Relaxed crystal structures

NdCrB4 (Pbam), relaxed in r2SCAN+rVV10:
{"group": "Pbam", "cell": {"a": 6.047, "b": 11.7, "c": 3.555}, "sites": [["Nd", "4g", 0.1221, 0.1516, 0], ["Cr", "4g", 0.1244, 0.4179, 0], ["B", "4h", 0.0252, 0.6884, 0.5], ["B", "4h", 0.1113, 0.5453, 0.5], ["B", "4h", 0.1417, 0.9672, 0.5], ["B", "4h", 0.2226, 0.8171, 0.5]]}

NdCrB4 (Pbam), no spin, relaxed in r2SCAN+rVV10:
{"group": "Pbam", "cell": {"a": 6.02, "b": 11.642, "c": 3.539}, "sites": [["Nd", "4g", 0.1226, 0.151, 0], ["Cr", "4g", 0.1177, 0.423, 0], ["B", "4h", 0.0247, 0.6884, 0.5], ["B", "4h", 0.1116, 0.5456, 0.5], ["B", "4h", 0.142, 0.967, 0.5], ["B", "4h", 0.226, 0.8187, 0.5]]}

HoMoB4 (Pbam), relaxed in r2SCAN+rVV10:
{"group": "Pbam", "cell": {"a": 5.995, "b": 11.58, "c": 3.601}, "sites": [["Ho", "4g", 0.1275, 0.1495, 0], ["Mo", "4g", 0.1291, 0.4167, 0], ["B", "4h", 0.0238, 0.6938, 0.5], ["B", "4h", 0.1143, 0.5477, 0.5], ["B", "4h", 0.1331, 0.9682, 0.5], ["B", "4h", 0.2131, 0.8138, 0.5]]}
